Relaxed crystal structures

Pb18Ti5WO36 (Cm), relaxed in r2SCAN+rVV10:
{"group": "Cm", "cell": {"a": 16.457, "b": 9.339, "c": 13.356, "beta": 113.76}, "sites": [["W", "2a", 0.2825, 0, 0.0014], ["Ti", "2a", 0.6177, 0, 0.3419], ["Ti", "2a", 0.9479, 0, 0.6667], ["Ti", "2a", 0.2612, 0, 0.538], ["Ti", "2a", 0.6018, 0, 0.8728], ["Ti", "2a", 0.9292, 0, 0.2026], ["Pb", "2a", 0.0241, 0, 0.9372], ["Pb", "2a", 0.369, 0, 0.2882], ["Pb", "2a", 0.6999, 0, 0.6046], ["Pb", "2a", 0.1375, 0, 0.2316], ["Pb", "2a", 0.4732, 0, 0.5695], ["Pb", "2a", 0.8016, 0, 0.8961], ["Pb", "4b", 0.1487, 0.1936, 0.7433], ["Pb", "4b", 0.4864, 0.1946, 0.0856], ["Pb", "4b", 0.8159, 0.1883, 0.4245], ["Pb", "4b", 0.0483, 0.1897, 0.4462], ["Pb", "4b", 0.3832, 0.1947, 0.7735], ["Pb", "4b", 0.7123, 0.1815, 0.1241], ["O", "2a", 0.1661, 0, 0.9252], ["O", "2a", 0.4993, 0, 0.267], ["O", "2a", 0.8263, 0, 0.5906], ["O", "2a", 0.1665, 0, 0.4034], ["O", "2a", 0.5037, 0, 0.7395], ["O", "2a", 0.8339, 0, 0.0704], ["O", "2a", 0.3348, 0, 0.9095], ["O", "2a", 0.6683, 0, 0.2463], ["O", "2a", -0.0004, 0, 0.5737], ["O", "2a", 0.2178, 0, 0.6378], ["O", "2a", 0.5695, 0, 0.9832], ["O", "2a", 0.8893, 0, 0.3055], ["O", "4b", 0.0989, 0.1496, 0.0861], ["O", "4b", 0.432, 0.1491, 0.4292], ["O", "4b", 0.7647, 0.147, 0.7443], ["O", "4b", 0.2492, 0.1553, 0.2742], ["O", "4b", 0.5891, 0.146, 0.6035], ["O", "4b", 0.9127, 0.1547, 0.9378], ["O", "4b", 0.3182, 0.1531, 0.0889], ["O", "4b", 0.6599, 0.1474, 0.4437], ["O", "4b", 0.9879, 0.1518, 0.7619], ["O", "4b", 0.3424, 0.1481, 0.5659], ["O", "4b", 0.6814, 0.1468, 0.8911], ["O", "4b", 0.0113, 0.148, 0.2272]]}

Pb18Ti5WO36 (Cm), no spin, relaxed in r2SCAN+rVV10:
{"group": "Cm", "cell": {"a": 16.589, "b": 9.315, "c": 13.331, "beta": 114.2}, "sites": [["W", "2a", 0.2731, 0, -0.0076], ["Ti", "2a", 0.6243, 0, 0.3421], ["Ti", "2a", 0.9514, 0, 0.6769], ["Ti", "2a", 0.2614, 0, 0.5404], ["Ti", "2a", 0.6018, 0, 0.8709], ["Ti", "2a", 0.9289, 0, 0.2005], ["Pb", "2a", 0.0217, 0, 0.9375], ["Pb", "2a", 0.3703, 0, 0.2808], ["Pb", "2a", 0.7016, 0, 0.6033], ["Pb", "2a", 0.1359, 0, 0.2341], ["Pb", "2a", 0.475, 0, 0.5673], ["Pb", "2a", 0.7999, 0, 0.895], ["Pb", "4b", 0.1508, 0.1928, 0.7413], ["Pb", "4b", 0.485, 0.1937, 0.0834], ["Pb", "4b", 0.8163, 0.1906, 0.4253], ["Pb", "4b", 0.0486, 0.1936, 0.4443], ["Pb", "4b", 0.3828, 0.1921, 0.7736], ["Pb", "4b", 0.7089, 0.1831, 0.1245], ["O", "2a", 0.1549, 0, 0.9255], ["O", "2a", 0.5091, 0, 0.2704], ["O", "2a", 0.8319, 0, 0.5992], ["O", "2a", 0.1645, 0, 0.4084], ["O", "2a", 0.5034, 0, 0.7369], ["O", "2a", 0.8325, 0, 0.0688], ["O", "2a", 0.319, 0, 0.8943], ["O", "2a", 0.6711, 0, 0.2419], ["O", "2a", 0.0051, 0, 0.5878], ["O", "2a", 0.2218, 0, 0.6439], ["O", "2a", 0.5688, 0, 0.981], ["O", "2a", 0.8927, 0, 0.3055], ["O", "4b", 0.0932, 0.1477, 0.0751], ["O", "4b", 0.4314, 0.1503, 0.4308], ["O", "4b", 0.7656, 0.1484, 0.7446], ["O", "4b", 0.2349, 0.1668, 0.2745], ["O", "4b", 0.5912, 0.1455, 0.6028], ["O", "4b", 0.9152, 0.1479, 0.9373], ["O", "4b", 0.314, 0.1529, 0.0782], ["O", "4b", 0.6637, 0.1479, 0.4469], ["O", "4b", 0.992, 0.1462, 0.7816], ["O", "4b", 0.3414, 0.1501, 0.5686], ["O", "4b", 0.6814, 0.1459, 0.8883], ["O", "4b", 0.0112, 0.1482, 0.2243]]}

Pb17BiTi6O36 (Pm), relaxed in r2SCAN+rVV10:
{"group": "Pm", "cell": {"a": 16.223, "b": 9.348, "c": 13.222, "beta": 113.84}, "sites": [["Bi", "1a", 0.3698, 0, 0.2754], ["Bi", "1b", 0.863, 0.5, 0.2707], ["Ti", "1a", 0.278, 0, -0.0041], ["Ti", "1a", 0.6235, 0, 0.3447], ["Ti", "1a", 0.9466, 0, 0.6723], ["Ti", "1a", 0.2643, 0, 0.5396], ["Ti", "1a", 0.6002, 0, 0.8734], ["Ti", "1a", 0.9326, 0, 0.2039], ["Ti", "1b", 0.7814, 0.5, 0.0101], ["Ti", "1b", 0.1118, 0.5, 0.3401], ["Ti", "1b", 0.4489, 0.5, 0.6761], ["Ti", "1b", 0.7657, 0.5, 0.5358], ["Ti", "1b", 0.0973, 0.5, 0.8717], ["Ti", "1b", 0.4304, 0.5, 0.2048], ["Pb", "1a", 0.0314, 0, 0.9375], ["Pb", "1a", 0.6983, 0, 0.6069], ["Pb", "1a", 0.1378, 0, 0.23], ["Pb", "1a", 0.4705, 0, 0.5657], ["Pb", "1a", 0.8042, 0, 0.8955], ["Pb", "1b", 0.53, 0.5, 0.9392], ["Pb", "1b", 0.1969, 0.5, 0.6053], ["Pb", "1b", 0.6335, 0.5, 0.2274], ["Pb", "1b", 0.9694, 0.5, 0.5613], ["Pb", "1b", 0.3013, 0.5, 0.8944], ["Pb", "2c", 0.1462, 0.1893, 0.749], ["Pb", "2c", 0.477, 0.1888, 0.0831], ["Pb", "2c", 0.8174, 0.1859, 0.4179], ["Pb", "2c", 0.0508, 0.1864, 0.4446], ["Pb", "2c", 0.3813, 0.1892, 0.7797], ["Pb", "2c", 0.7139, 0.1867, 0.1142], ["Pb", "2c", 0.6498, 0.312, 0.7524], ["Pb", "2c", 0.9866, 0.3108, 0.0829], ["Pb", "2c", 0.3137, 0.3121, 0.4187], ["Pb", "2c", 0.5503, 0.3101, 0.4508], ["Pb", "2c", 0.8838, 0.3116, 0.7809], ["Pb", "2c", 0.2184, 0.3087, 0.1149], ["O", "1a", 0.1548, 0, 0.9148], ["O", "1a", 0.5055, 0, 0.2606], ["O", "1a", 0.8251, 0, 0.5893], ["O", "1a", 0.166, 0, 0.4065], ["O", "1a", 0.5022, 0, 0.7398], ["O", "1a", 0.8351, 0, 0.07], ["O", "1a", 0.3338, 0, 0.906], ["O", "1a", 0.6848, 0, 0.2602], ["O", "1a", 0.0003, 0, 0.5812], ["O", "1a", 0.2232, 0, 0.6431], ["O", "1a", 0.5648, 0, 0.9817], ["O", "1a", 0.8943, 0, 0.3098], ["O", "1b", 0.6602, 0.5, 0.9295], ["O", "1b", 0.9886, 0.5, 0.2565], ["O", "1b", 0.3265, 0.5, 0.5961], ["O", "1b", 0.669, 0.5, 0.4017], ["O", "1b", 0.0025, 0.5, 0.7364], ["O", "1b", 0.3356, 0.5, 0.0692], ["O", "1b", 0.8346, 0.5, 0.9197], ["O", "1b", 0.1632, 0.5, 0.2483], ["O", "1b", 0.5043, 0.5, 0.5868], ["O", "1b", 0.7251, 0.5, 0.6391], ["O", "1b", 0.0532, 0.5, 0.973], ["O", "1b", 0.3883, 0.5, 0.3068], ["O", "2c", 0.0984, 0.1469, 0.0775], ["O", "2c", 0.4332, 0.1467, 0.4207], ["O", "2c", 0.766, 0.1469, 0.748], ["O", "2c", 0.2458, 0.1562, 0.2735], ["O", "2c", 0.5879, 0.1471, 0.6074], ["O", "2c", 0.9204, 0.1476, 0.937], ["O", "2c", 0.3202, 0.1524, 0.0903], ["O", "2c", 0.6621, 0.1492, 0.4471], ["O", "2c", 0.9897, 0.1482, 0.7737], ["O", "2c", 0.3467, 0.1478, 0.5646], ["O", "2c", 0.6828, 0.1478, 0.8976], ["O", "2c", 0.0156, 0.1473, 0.2293], ["O", "2c", 0.597, 0.3531, 0.0819], ["O", "2c", 0.9301, 0.3557, 0.4062], ["O", "2c", 0.2621, 0.3529, 0.7464], ["O", "2c", 0.7542, 0.3561, 0.2715], ["O", "2c", 0.0836, 0.3532, 0.5999], ["O", "2c", 0.4184, 0.3536, 0.9357], ["O", "2c", 0.8266, 0.3561, 0.1179], ["O", "2c", 0.1582, 0.3529, 0.4425], ["O", "2c", 0.4941, 0.3529, 0.7786], ["O", "2c", 0.8504, 0.3538, 0.5614], ["O", "2c", 0.1793, 0.3527, 0.8949], ["O", "2c", 0.5129, 0.3517, 0.2295]]}

Pb17PdTi6O36 (Cm), relaxed in r2SCAN+rVV10:
{"group": "Cm", "cell": {"a": 16.209, "b": 9.347, "c": 13.134, "beta": 114.3}, "sites": [["Pd", "2a", 0.3768, 0, 0.2712], ["Ti", "2a", 0.284, 0, 0.0225], ["Ti", "2a", 0.6148, 0, 0.3422], ["Ti", "2a", 0.9476, 0, 0.6732], ["Ti", "2a", 0.2663, 0, 0.5408], ["Ti", "2a", 0.5986, 0, 0.8723], ["Ti", "2a", 0.9309, 0, 0.2024], ["Pb", "2a", 0.0321, 0, 0.9391], ["Pb", "2a", 0.6964, 0, 0.6051], ["Pb", "2a", 0.1369, 0, 0.2335], ["Pb", "2a", 0.4679, 0, 0.5564], ["Pb", "2a", 0.8017, 0, 0.8937], ["Pb", "4b", 0.1475, 0.1887, 0.7505], ["Pb", "4b", 0.484, 0.1883, 0.0826], ["Pb", "4b", 0.8151, 0.1898, 0.4173], ["Pb", "4b", 0.0464, 0.188, 0.4396], ["Pb", "4b", 0.3844, 0.1886, 0.7819], ["Pb", "4b", 0.7169, 0.1919, 0.1248], ["O", "2a", 0.1631, 0, 0.9304], ["O", "2a", 0.4909, 0, 0.2574], ["O", "2a", 0.8252, 0, 0.5927], ["O", "2a", 0.1624, 0, 0.4127], ["O", "2a", 0.503, 0, 0.7353], ["O", "2a", 0.8342, 0, 0.0679], ["O", "2a", 0.3427, 0, 0.937], ["O", "2a", 0.6656, 0, 0.2481], ["O", "2a", 0.0034, 0, 0.5843], ["O", "2a", 0.2346, 0, 0.6526], ["O", "2a", 0.5552, 0, 0.9748], ["O", "2a", 0.8911, 0, 0.3069], ["O", "4b", 0.0972, 0.1479, 0.0789], ["O", "4b", 0.4267, 0.1366, 0.397], ["O", "4b", 0.7635, 0.1482, 0.7454], ["O", "4b", 0.2421, 0.155, 0.2779], ["O", "4b", 0.5832, 0.148, 0.599], ["O", "4b", 0.919, 0.1469, 0.937], ["O", "4b", 0.3296, 0.1418, 0.132], ["O", "4b", 0.6601, 0.1484, 0.4428], ["O", "4b", 0.9927, 0.1474, 0.7771], ["O", "4b", 0.3498, 0.1471, 0.5616], ["O", "4b", 0.681, 0.1477, 0.8951], ["O", "4b", 0.0149, 0.1475, 0.2309]]}

Pb35Bi2Ti11O72 (Pm), relaxed in r2SCAN+rVV10:
{"group": "Pm", "cell": {"a": 16.346, "b": 9.36, "c": 13.155, "beta": 113.84}, "sites": [["Bi", "1a", 0.2849, 0, -0.0157], ["Bi", "1b", 0.8639, 0.5, 0.2715], ["Ti", "1a", 0.6176, 0, 0.3412], ["Ti", "1a", 0.9412, 0, 0.6644], ["Ti", "1a", 0.266, 0, 0.5383], ["Ti", "1a", 0.6021, 0, 0.8728], ["Ti", "1a", 0.9309, 0, 0.205], ["Ti", "1b", 0.7824, 0.5, 0.0095], ["Ti", "1b", 0.1143, 0.5, 0.3437], ["Ti", "1b", 0.4492, 0.5, 0.6757], ["Ti", "1b", 0.7642, 0.5, 0.535], ["Ti", "1b", 0.0966, 0.5, 0.8761], ["Ti", "1b", 0.4322, 0.5, 0.2016], ["Pb", "1a", 0.025, 0, 0.9426], ["Pb", "1a", 0.3668, 0, 0.2701], ["Pb", "1a", 0.696, 0, 0.6041], ["Pb", "1a", 0.1388, 0, 0.2327], ["Pb", "1a", 0.4696, 0, 0.5625], ["Pb", "1a", 0.8026, 0, 0.8926], ["Pb", "1b", 0.5324, 0.5, 0.9369], ["Pb", "1b", 0.1965, 0.5, 0.6087], ["Pb", "1b", 0.6353, 0.5, 0.2262], ["Pb", "1b", 0.9676, 0.5, 0.5628], ["Pb", "1b", 0.3049, 0.5, 0.8957], ["Pb", "2c", 0.1362, 0.1933, 0.7491], ["Pb", "2c", 0.49, 0.1862, 0.0841], ["Pb", "2c", 0.8146, 0.1858, 0.4163], ["Pb", "2c", 0.0486, 0.1878, 0.4445], ["Pb", "2c", 0.3808, 0.1895, 0.7779], ["Pb", "2c", 0.7178, 0.1852, 0.1138], ["Pb", "2c", 0.6487, 0.3127, 0.7497], ["Pb", "2c", 0.985, 0.312, 0.0866], ["Pb", "2c", 0.3181, 0.311, 0.4177], ["Pb", "2c", 0.5492, 0.3106, 0.445], ["Pb", "2c", 0.882, 0.312, 0.7769], ["Pb", "2c", 0.2173, 0.3083, 0.1171], ["O", "1a", 0.1361, 0, 0.9109], ["O", "1a", 0.4985, 0, 0.2608], ["O", "1a", 0.8197, 0, 0.5815], ["O", "1a", 0.1651, 0, 0.4064], ["O", "1a", 0.501, 0, 0.7413], ["O", "1a", 0.8352, 0, 0.0685], ["O", "1a", 0.3867, 0, 0.9205], ["O", "1a", 0.6756, 0, 0.2534], ["O", "1a", -0.0041, 0, 0.5733], ["O", "1a", 0.2327, 0, 0.6485], ["O", "1a", 0.5788, 0, 0.9913], ["O", "1a", 0.8884, 0, 0.3076], ["O", "1b", 0.6625, 0.5, 0.9265], ["O", "1b", 0.9915, 0.5, 0.2616], ["O", "1b", 0.3271, 0.5, 0.6023], ["O", "1b", 0.6681, 0.5, 0.401], ["O", "1b", 0.0012, 0.5, 0.7396], ["O", "1b", 0.3331, 0.5, 0.0676], ["O", "1b", 0.8365, 0.5, 0.9207], ["O", "1b", 0.1656, 0.5, 0.2505], ["O", "1b", 0.499, 0.5, 0.5804], ["O", "1b", 0.7237, 0.5, 0.6385], ["O", "1b", 0.0556, 0.5, 0.9804], ["O", "1b", 0.3924, 0.5, 0.3061], ["O", "2c", 0.0971, 0.1476, 0.0882], ["O", "2c", 0.4321, 0.1473, 0.4123], ["O", "2c", 0.7644, 0.1467, 0.7448], ["O", "2c", 0.2539, 0.1468, 0.2743], ["O", "2c", 0.5853, 0.1465, 0.6044], ["O", "2c", 0.9184, 0.1487, 0.9369], ["O", "2c", 0.3323, 0.1479, 0.1191], ["O", "2c", 0.659, 0.1489, 0.4431], ["O", "2c", 0.9814, 0.153, 0.759], ["O", "2c", 0.3486, 0.1455, 0.5593], ["O", "2c", 0.6834, 0.1478, 0.8951], ["O", "2c", 0.0121, 0.1482, 0.2334], ["O", "2c", 0.6014, 0.3536, 0.0793], ["O", "2c", 0.9289, 0.3551, 0.4072], ["O", "2c", 0.2586, 0.3529, 0.7513], ["O", "2c", 0.7549, 0.3574, 0.2711], ["O", "2c", 0.0812, 0.3545, 0.6014], ["O", "2c", 0.4219, 0.3529, 0.9376], ["O", "2c", 0.829, 0.3568, 0.1189], ["O", "2c", 0.1588, 0.3528, 0.4459], ["O", "2c", 0.4976, 0.3535, 0.7786], ["O", "2c", 0.8482, 0.3542, 0.5606], ["O", "2c", 0.1749, 0.3491, 0.8991], ["O", "2c", 0.5162, 0.355, 0.2288]]}

Pb18Ti5TeO36 (Cm), relaxed in r2SCAN+rVV10:
{"group": "Cm", "cell": {"a": 16.406, "b": 9.341, "c": 13.455, "beta": 113.61}, "sites": [["Pb", "2a", 0.3768, 0, 0.2712], ["Ti", "2a", 0.2866, 0, 0.003], ["Ti", "2a", 0.6184, 0, 0.3351], ["Ti", "2a", 0.953, 0, 0.6581], ["Ti", "2a", 0.2656, 0, 0.5232], ["Ti", "2a", 0.5914, 0, 0.8647], ["Te", "2a", 0.9468, 0, 0.2146], ["Pb", "2a", 0.0404, 0, 0.9312], ["Pb", "2a", 0.7056, 0, 0.5962], ["Pb", "2a", 0.1545, 0, 0.2197], ["Pb", "2a", 0.4745, 0, 0.5564], ["Pb", "2a", 0.8079, 0, 0.881], ["Pb", "4b", 0.1525, 0.1953, 0.748], ["Pb", "4b", 0.4839, 0.182, 0.0573], ["Pb", "4b", 0.8184, 0.1906, 0.4135], ["Pb", "4b", 0.0609, 0.1914, 0.4603], ["Pb", "4b", 0.3869, 0.1933, 0.7605], ["Pb", "4b", 0.7208, 0.1923, 0.1039], ["O", "2a", 0.1644, 0, 0.9182], ["O", "2a", 0.4974, 0, 0.2506], ["O", "2a", 0.8325, 0, 0.5764], ["O", "2a", 0.177, 0, 0.3856], ["O", "2a", 0.5026, 0, 0.7263], ["O", "2a", 0.8544, 0, 0.0835], ["O", "2a", 0.349, 0, 0.9233], ["O", "2a", 0.6754, 0, 0.2506], ["O", "2a", 0.0067, 0, 0.5678], ["O", "2a", 0.2151, 0, 0.6141], ["O", "2a", 0.5467, 0, 0.9673], ["O", "2a", 0.9034, 0, 0.3194], ["O", "4b", 0.1065, 0.1464, 0.0794], ["O", "4b", 0.4388, 0.148, 0.4126], ["O", "4b", 0.7667, 0.1562, 0.7225], ["O", "4b", 0.2664, 0.1485, 0.2618], ["O", "4b", 0.5896, 0.147, 0.6001], ["O", "4b", 0.9379, 0.152, 0.921], ["O", "4b", 0.3272, 0.1495, 0.0991], ["O", "4b", 0.6635, 0.1456, 0.4382], ["O", "4b", 0.9945, 0.1505, 0.753], ["O", "4b", 0.3492, 0.1469, 0.5529], ["O", "4b", 0.6645, 0.1539, 0.8891], ["O", "4b", 0.0227, 0.1498, 0.2275]]}

Pb18Ti5TeO36 (Cm), relaxed in r2SCAN+rVV10:
{"group": "Cm", "cell": {"a": 16.457, "b": 9.408, "c": 13.107, "beta": 113.68}, "sites": [["Te", "2a", 0.2856, 0, 0.9816], ["Ti", "2a", 0.6156, 0, 0.3412], ["Ti", "2a", 0.9445, 0, 0.6669], ["Ti", "2a", 0.2667, 0, 0.5385], ["Ti", "2a", 0.6005, 0, 0.8727], ["Ti", "2a", 0.9294, 0, 0.2052], ["Pb", "2a", 0.0276, 0, 0.9428], ["Pb", "2a", 0.368, 0, 0.2733], ["Pb", "2a", 0.6977, 0, 0.6056], ["Pb", "2a", 0.1436, 0, 0.2318], ["Pb", "2a", 0.4708, 0, 0.5636], ["Pb", "2a", 0.8054, 0, 0.8947], ["Pb", "4b", 0.1431, 0.1925, 0.7461], ["Pb", "4b", 0.4911, 0.1882, 0.0915], ["Pb", "4b", 0.8186, 0.1883, 0.4165], ["Pb", "4b", 0.0495, 0.1886, 0.4439], ["Pb", "4b", 0.384, 0.193, 0.7759], ["Pb", "4b", 0.7147, 0.189, 0.1102], ["O", "2a", 0.1486, 0, 0.9287], ["O", "2a", 0.4941, 0, 0.2593], ["O", "2a", 0.823, 0, 0.5889], ["O", "2a", 0.1694, 0, 0.4026], ["O", "2a", 0.5002, 0, 0.7402], ["O", "2a", 0.8326, 0, 0.0678], ["O", "2a", 0.3882, 0, 0.9491], ["O", "2a", 0.669, 0, 0.2493], ["O", "2a", 0.9963, 0, 0.5731], ["O", "2a", 0.2288, 0, 0.6449], ["O", "2a", 0.5742, 0, 0.9893], ["O", "2a", 0.8864, 0, 0.3079], ["O", "4b", 0.1005, 0.1466, 0.0919], ["O", "4b", 0.4335, 0.1476, 0.4153], ["O", "4b", 0.7638, 0.1469, 0.7478], ["O", "4b", 0.2599, 0.1456, 0.2696], ["O", "4b", 0.5863, 0.1441, 0.6053], ["O", "4b", 0.9213, 0.1481, 0.9392], ["O", "4b", 0.3227, 0.1393, 0.0971], ["O", "4b", 0.658, 0.147, 0.4428], ["O", "4b", 0.987, 0.1506, 0.7637], ["O", "4b", 0.3482, 0.1457, 0.5622], ["O", "4b", 0.679, 0.1487, 0.8938], ["O", "4b", 0.0088, 0.1479, 0.2353]]}

Pb3TiO6 (Cc), relaxed in r2SCAN+rVV10:
{"group": "Cc", "cell": {"a": 9.285, "b": 12.457, "c": 5.441, "beta": 95.9}, "sites": [["Pb", "4a", 0, 0.0807, 0], ["Pb", "4a", 0.1791, 0.3908, 0.9478], ["Pb", "4a", 0.2987, 0.1098, 0.4773], ["Ti", "4a", 0.4761, 0.2306, 0.979], ["O", "4a", 0.044, 0.4008, 0.5407], ["O", "4a", 0.0992, 0.1947, 0.2854], ["O", "4a", 0.1439, 0.0286, 0.7259], ["O", "4a", 0.3001, 0.2335, 0.802], ["O", "4a", 0.3544, 0.5253, 0.2588], ["O", "4a", 0.4363, 0.2858, 0.2787]]}

Pb17BiTi6O36 (Cm), relaxed in r2SCAN+rVV10:
{"group": "Cm", "cell": {"a": 16.214, "b": 9.347, "c": 26.456, "beta": 113.8}, "sites": [["Bi", "2a", 0.3697, 0, 0.1372], ["Bi", "2a", 0.3638, 0, 0.6358], ["Ti", "2a", 0.2757, 0, 0.9978], ["Ti", "2a", 0.6232, 0, 0.1729], ["Ti", "2a", 0.9509, 0, 0.3383], ["Ti", "2a", 0.2664, 0, 0.2709], ["Ti", "2a", 0.594, 0, 0.9349], ["Ti", "2a", 0.9309, 0, 0.1026], ["Ti", "2a", 0.2824, 0, 0.5051], ["Ti", "2a", 0.6124, 0, 0.67], ["Ti", "2a", 0.9436, 0, 0.8357], ["Ti", "2a", 0.2636, 0, 0.7667], ["Ti", "2a", 0.6022, 0, 0.4376], ["Ti", "2a", 0.932, 0, 0.6022], ["Pb", "2a", 0.0286, 0, 0.9693], ["Pb", "2a", 0.6994, 0, 0.3034], ["Pb", "2a", 0.1369, 0, 0.1155], ["Pb", "2a", 0.472, 0, 0.2829], ["Pb", "2a", 0.7998, 0, 0.9475], ["Pb", "2a", 0.0318, 0, 0.4692], ["Pb", "2a", 0.6954, 0, 0.8032], ["Pb", "2a", 0.1346, 0, 0.6131], ["Pb", "2a", 0.4676, 0, 0.7805], ["Pb", "2a", 0.805, 0, 0.4477], ["Pb", "4b", 0.1511, 0.1882, 0.3753], ["Pb", "4b", 0.4789, 0.1897, 0.0421], ["Pb", "4b", 0.8158, 0.1879, 0.2092], ["Pb", "4b", 0.0509, 0.1894, 0.2243], ["Pb", "4b", 0.3798, 0.1884, 0.8911], ["Pb", "4b", 0.7148, 0.1923, 0.0576], ["Pb", "4b", 0.1443, 0.1883, 0.8758], ["Pb", "4b", 0.4841, 0.1891, 0.5411], ["Pb", "4b", 0.8142, 0.1853, 0.7087], ["Pb", "4b", 0.0501, 0.1868, 0.7237], ["Pb", "4b", 0.3846, 0.1886, 0.389], ["Pb", "4b", 0.7171, 0.1857, 0.5569], ["O", "2a", 0.1519, 0, 0.9576], ["O", "2a", 0.505, 0, 0.1299], ["O", "2a", 0.8296, 0, 0.2988], ["O", "2a", 0.17, 0, 0.2041], ["O", "2a", 0.5053, 0, 0.3709], ["O", "2a", 0.8352, 0, 0.0348], ["O", "2a", 0.3263, 0, 0.9498], ["O", "2a", 0.6841, 0, 0.1314], ["O", "2a", 0.0087, 0, 0.2951], ["O", "2a", 0.2273, 0, 0.3239], ["O", "2a", 0.5501, 0, 0.9852], ["O", "2a", 0.892, 0, 0.1551], ["O", "2a", 0.1617, 0, 0.4645], ["O", "2a", 0.4893, 0, 0.6284], ["O", "2a", 0.8208, 0, 0.7935], ["O", "2a", 0.166, 0, 0.6998], ["O", "2a", 0.499, 0, 0.8671], ["O", "2a", 0.8356, 0, 0.5352], ["O", "2a", 0.3387, 0, 0.4617], ["O", "2a", 0.6673, 0, 0.625], ["O", "2a", -0.0052, 0, 0.7886], ["O", "2a", 0.2192, 0, 0.8163], ["O", "2a", 0.5647, 0, 0.4912], ["O", "2a", 0.8904, 0, 0.6536], ["O", "4b", 0.0951, 0.1461, 0.0393], ["O", "4b", 0.4339, 0.1453, 0.2103], ["O", "4b", 0.7667, 0.147, 0.3747], ["O", "4b", 0.2453, 0.1572, 0.1365], ["O", "4b", 0.5889, 0.1471, 0.3042], ["O", "4b", 0.9164, 0.1474, 0.9669], ["O", "4b", 0.318, 0.1523, 0.0446], ["O", "4b", 0.6629, 0.1482, 0.2251], ["O", "4b", 0.9881, 0.148, 0.8857], ["O", "4b", 0.3499, 0.1472, 0.2848], ["O", "4b", 0.6767, 0.147, 0.9463], ["O", "4b", 0.0134, 0.1482, 0.1153], ["O", "4b", 0.0996, 0.1477, 0.5404], ["O", "4b", 0.4297, 0.1454, 0.703], ["O", "4b", 0.7609, 0.147, 0.8729], ["O", "4b", 0.2546, 0.1432, 0.6356], ["O", "4b", 0.5823, 0.147, 0.7995], ["O", "4b", 0.9217, 0.1464, 0.4697], ["O", "4b", 0.3278, 0.1441, 0.5591], ["O", "4b", 0.657, 0.1484, 0.7199], ["O", "4b", 0.9947, 0.1472, 0.3901], ["O", "4b", 0.3474, 0.1468, 0.7785], ["O", "4b", 0.6845, 0.1481, 0.4504], ["O", "4b", 0.0148, 0.1476, 0.6141]]}
